Relaxed structures from a DFT study of the reaction B(CH3)3(g) → B(CH3)2* + CH3* (dissociative adsorption; B(CH3)2 goes to the C atom and CH3 to the Si atom) at two bonded surface atoms (bare Si and bare C) on otherwise H-covered 4H-SiC(11-20)

They can include metastable forms and reference structures, such as a clean host or a free molecule. Learned potentials proposed many of the starting structures, and made any amorphous part.

A slab (BC43H39Si40), relaxed in r2SCAN+rVV10 with the first 32 atoms held:
123
Lattice="10.6518 0 0 0 10.0684 0 0 0 25" pbc="T T F"
H 0.185 2.021 6
H 5.511 2.021 6
H 3.736 4.538 6
H 9.062 4.538 6
H 1.59 7.055 6
H 6.916 7.055 6
H 3.365 9.572 6
H 8.691 9.572 6
H 3.172 2.25 6.335
H 8.498 2.25 6.335
H 1.397 4.767 6.335
H 6.723 4.767 6.335
H 3.929 7.284 6.335
H 9.255 7.284 6.335
H 0.379 9.801 6.335
H 5.704 9.801 6.335
Si 2.663 0 7.217
Si 7.989 0 7.217
C 2.663 1.89 7.217
C 7.989 1.89 7.217
Si 0.888 2.517 7.217
Si 6.213 2.517 7.217
C 0.888 4.407 7.217
C 6.213 4.407 7.217
Si 4.438 5.034 7.217
Si 9.764 5.034 7.217
C 4.438 6.924 7.217
C 9.764 6.924 7.217
Si 0.888 7.551 7.217
Si 6.213 7.551 7.217
C 0.888 9.441 7.217
C 6.213 9.441 7.217
Si 5.319 0.004 8.74
Si 10.641 0.004 8.739
C -0.001 1.895 8.743
C 5.325 1.895 8.742
Si 3.556 2.515 8.74
Si 8.88 2.521 8.74
C 3.549 4.398 8.746
C 8.882 4.402 8.744
Si 1.778 5.039 8.741
Si 7.113 5.037 8.738
C 1.776 6.929 8.744
C 7.102 6.928 8.742
Si 3.545 7.556 8.736
Si 8.871 7.555 8.739
C 3.546 9.436 8.745
C 8.872 9.436 8.745
Si 2.654 0.003 10.277
Si 7.983 0.004 10.281
C 2.662 1.894 10.275
C 7.991 1.896 10.276
Si 0.888 2.519 10.28
Si 6.217 2.522 10.281
C 0.888 4.407 10.276
C 6.231 4.411 10.271
Si 4.461 5.036 10.256
Si 9.762 5.036 10.283
C 4.437 6.927 10.274
C 9.761 6.929 10.276
Si 0.879 7.555 10.277
Si 6.216 7.554 10.281
C 0.881 9.441 10.275
C 6.209 9.438 10.273
Si 5.32 0.005 11.809
Si 10.641 0.004 11.813
C 5.325 1.883 11.811
C 10.65 1.892 11.817
Si 3.563 2.502 11.81
Si 8.878 2.524 11.816
C 3.524 4.39 11.827
C 8.882 4.403 11.823
Si 1.763 5.043 11.815
C 1.773 6.929 11.817
C 7.105 6.93 11.819
Si 3.534 7.569 11.797
Si 8.871 7.558 11.814
C 3.546 9.441 11.816
C 8.873 9.44 11.82
Si 7.11 5.035 11.858
Si 4.653 5.109 13.075
Si 2.655 0.012 13.344
Si 7.976 0.025 13.342
C 2.646 1.886 13.322
C 7.967 1.892 13.319
Si 0.892 2.525 13.338
Si 6.223 2.57 13.335
C 0.859 4.388 13.316
C 6.208 4.389 13.322
C 4.466 6.915 13.297
C 9.779 6.919 13.326
Si 0.876 7.561 13.34
C 0.91 9.422 13.317
C 6.231 9.425 13.315
Si 9.756 5.044 13.358
Si 6.235 7.565 13.354
H 3.162 2.259 14.215
H 8.466 2.27 14.219
H 1.375 4.736 14.222
H 3.945 7.193 14.219
H 9.268 7.294 14.221
H 0.394 9.77 14.222
H 5.719 9.781 14.219
H 0.206 2.056 14.579
H 5.531 2.06 14.56
H 9.092 4.575 14.603
H 1.578 7.092 14.575
H 6.909 7.118 14.6
H 3.346 9.604 14.579
H 8.661 9.622 14.582
H 3.105 5.05 15.492
H 4.207 3.655 15.779
H 6.834 4.946 16.024
C 3.818 4.591 16.188
H 3.633 7.44 16.538
H 5.387 7.754 16.6
B 4.928 5.581 16.706
C 4.586 7.093 16.946
C 6.354 5.03 17.013
H 3.205 4.313 17.059
H 6.354 4.014 17.417
H 6.986 5.672 17.63
H 4.549 7.25 18.033

A slab (BC43H39Si40), relaxed in r2SCAN+rVV10 with the first 32 atoms held:
123
Lattice="10.6518 0 0 0 10.0684 0 0 0 25" pbc="T T F"
H 0.185 2.021 6
H 5.511 2.021 6
H 3.736 4.538 6
H 9.062 4.538 6
H 1.59 7.055 6
H 6.916 7.055 6
H 3.365 9.572 6
H 8.691 9.572 6
H 3.172 2.25 6.335
H 8.498 2.25 6.335
H 1.397 4.767 6.335
H 6.723 4.767 6.335
H 3.929 7.284 6.335
H 9.255 7.284 6.335
H 0.379 9.801 6.335
H 5.704 9.801 6.335
Si 2.663 0 7.217
Si 7.989 0 7.217
C 2.663 1.89 7.217
C 7.989 1.89 7.217
Si 0.888 2.517 7.217
Si 6.213 2.517 7.217
C 0.888 4.407 7.217
C 6.213 4.407 7.217
Si 4.438 5.034 7.217
Si 9.764 5.034 7.217
C 4.438 6.924 7.217
C 9.764 6.924 7.217
Si 0.888 7.551 7.217
Si 6.213 7.551 7.217
C 0.888 9.441 7.217
C 6.213 9.441 7.217
Si 5.318 0.004 8.74
Si 10.641 0.004 8.739
C -0.001 1.895 8.743
C 5.325 1.895 8.742
Si 3.556 2.515 8.74
Si 8.88 2.521 8.741
C 3.55 4.398 8.746
C 8.882 4.402 8.744
Si 1.779 5.039 8.741
Si 7.113 5.037 8.738
C 1.776 6.929 8.744
C 7.102 6.928 8.742
Si 3.545 7.556 8.736
Si 8.871 7.555 8.739
C 3.546 9.436 8.745
C 8.872 9.436 8.745
Si 2.654 0.003 10.277
Si 7.983 0.004 10.281
C 2.662 1.894 10.275
C 7.991 1.896 10.276
Si 0.888 2.519 10.28
Si 6.217 2.522 10.281
C 0.888 4.407 10.276
C 6.232 4.411 10.271
Si 4.461 5.036 10.256
Si 9.762 5.036 10.283
C 4.437 6.928 10.274
C 9.761 6.929 10.276
Si 0.879 7.555 10.277
Si 6.216 7.554 10.281
C 0.881 9.441 10.275
C 6.209 9.438 10.274
Si 5.321 0.005 11.81
Si 10.641 0.004 11.813
C 5.325 1.883 11.811
C 10.65 1.892 11.817
Si 3.563 2.502 11.81
Si 8.878 2.524 11.816
C 3.524 4.39 11.827
C 8.882 4.403 11.822
Si 1.763 5.043 11.815
C 1.773 6.929 11.817
C 7.105 6.931 11.819
Si 3.534 7.569 11.797
Si 8.871 7.558 11.814
C 3.546 9.441 11.816
C 8.873 9.44 11.82
Si 7.111 5.036 11.857
Si 4.653 5.108 13.075
Si 2.655 0.012 13.344
Si 7.976 0.025 13.342
C 2.646 1.886 13.321
C 7.967 1.892 13.319
Si 0.892 2.525 13.338
Si 6.223 2.57 13.335
C 0.859 4.388 13.316
C 6.208 4.39 13.321
C 4.466 6.914 13.297
C 9.779 6.919 13.326
Si 0.875 7.561 13.34
C 0.909 9.422 13.316
C 6.232 9.425 13.315
Si 9.756 5.044 13.358
Si 6.235 7.565 13.354
H 3.162 2.258 14.216
H 8.467 2.269 14.218
H 1.376 4.734 14.221
H 3.948 7.191 14.221
H 9.268 7.294 14.221
H 0.393 9.77 14.221
H 5.72 9.779 14.22
H 0.209 2.057 14.581
H 5.529 2.063 14.561
H 9.092 4.575 14.603
H 1.578 7.094 14.576
H 6.909 7.114 14.6
H 3.345 9.605 14.58
H 8.662 9.622 14.582
H 3.06 5.181 15.54
H 4.128 3.74 15.706
H 6.833 4.908 16.02
C 3.784 4.664 16.179
H 3.783 7.524 16.545
B 4.947 5.582 16.713
H 5.545 7.73 16.732
C 6.342 4.948 17.006
C 4.687 7.104 16.993
H 3.203 4.347 17.059
H 6.295 3.909 17.345
H 6.99 5.525 17.668
H 4.58 7.213 18.082

A slab (BC43H39Si40), relaxed in r2SCAN+rVV10 with the first 32 atoms held:
123
Lattice="10.6518 0 0 0 10.0684 0 0 0 25" pbc="T T F"
H 0.185 2.021 6
H 5.511 2.021 6
H 3.736 4.538 6
H 9.062 4.538 6
H 1.59 7.055 6
H 6.916 7.055 6
H 3.365 9.572 6
H 8.691 9.572 6
H 3.172 2.25 6.335
H 8.498 2.25 6.335
H 1.397 4.767 6.335
H 6.723 4.767 6.335
H 3.929 7.284 6.335
H 9.255 7.284 6.335
H 0.379 9.801 6.335
H 5.704 9.801 6.335
Si 2.663 0 7.217
Si 7.989 0 7.217
C 2.663 1.89 7.217
C 7.989 1.89 7.217
Si 0.888 2.517 7.217
Si 6.213 2.517 7.217
C 0.888 4.407 7.217
C 6.213 4.407 7.217
Si 4.438 5.034 7.217
Si 9.764 5.034 7.217
C 4.438 6.924 7.217
C 9.764 6.924 7.217
Si 0.888 7.551 7.217
Si 6.213 7.551 7.217
C 0.888 9.441 7.217
C 6.213 9.441 7.217
Si 5.318 0.004 8.74
Si 10.641 0.004 8.739
C -0.001 1.895 8.743
C 5.325 1.895 8.741
Si 3.556 2.515 8.739
Si 8.88 2.521 8.741
C 3.55 4.398 8.746
C 8.883 4.402 8.744
Si 1.779 5.039 8.741
Si 7.113 5.037 8.737
C 1.775 6.929 8.745
C 7.102 6.929 8.743
Si 3.545 7.556 8.737
Si 8.871 7.555 8.74
C 3.546 9.436 8.745
C 8.871 9.436 8.745
Si 2.654 0.002 10.276
Si 7.983 0.003 10.281
C 2.661 1.894 10.274
C 7.991 1.896 10.276
Si 0.887 2.519 10.281
Si 6.218 2.523 10.278
C 0.888 4.407 10.276
C 6.233 4.411 10.269
Si 4.462 5.036 10.256
Si 9.763 5.036 10.283
C 4.437 6.927 10.274
C 9.76 6.929 10.277
Si 0.878 7.555 10.277
Si 6.216 7.554 10.283
C 0.88 9.441 10.275
C 6.209 9.438 10.273
Si 5.32 0.004 11.809
Si 10.64 0.004 11.814
C 5.324 1.883 11.806
C 10.649 1.892 11.819
Si 3.563 2.501 11.807
Si 8.878 2.525 11.817
C 3.525 4.39 11.828
C 8.884 4.403 11.822
Si 1.764 5.043 11.816
C 1.772 6.928 11.817
C 7.103 6.931 11.823
Si 3.533 7.567 11.798
Si 8.87 7.557 11.816
C 3.546 9.439 11.814
C 8.872 9.44 11.821
Si 7.112 5.035 11.856
Si 4.655 5.108 13.078
Si 2.654 0.008 13.34
Si 7.974 0.025 13.343
C 2.647 1.882 13.317
C 7.962 1.892 13.321
Si 0.894 2.525 13.34
Si 6.221 2.576 13.324
C 0.863 4.388 13.319
C 6.213 4.392 13.317
C 4.462 6.913 13.299
C 9.778 6.918 13.327
Si 0.875 7.559 13.341
C 0.908 9.421 13.316
C 6.229 9.426 13.315
Si 9.757 5.043 13.359
Si 6.231 7.565 13.36
H 3.172 2.238 14.211
H 8.461 2.272 14.221
H 1.379 4.743 14.223
H 3.936 7.182 14.222
H 9.268 7.292 14.222
H 0.394 9.77 14.221
H 5.718 9.785 14.219
H 5.505 2.072 14.54
H 0.211 2.055 14.583
H 9.094 4.572 14.604
H 1.577 7.092 14.576
H 6.893 7.119 14.615
H 3.344 9.607 14.577
H 8.661 9.623 14.582
H 3.488 4.158 15.192
H 4.589 5.34 15.962
H 6.863 3.901 16.141
C 4.006 4.432 16.126
H 3.094 1.754 16.57
B 4.84 3.198 16.656
H 4.675 0.97 16.805
H 3.184 4.667 16.815
C 4.087 1.868 17.012
C 6.361 3.39 16.97
H 6.906 2.479 17.222
H 6.453 4.08 17.821
H 3.943 1.876 18.102
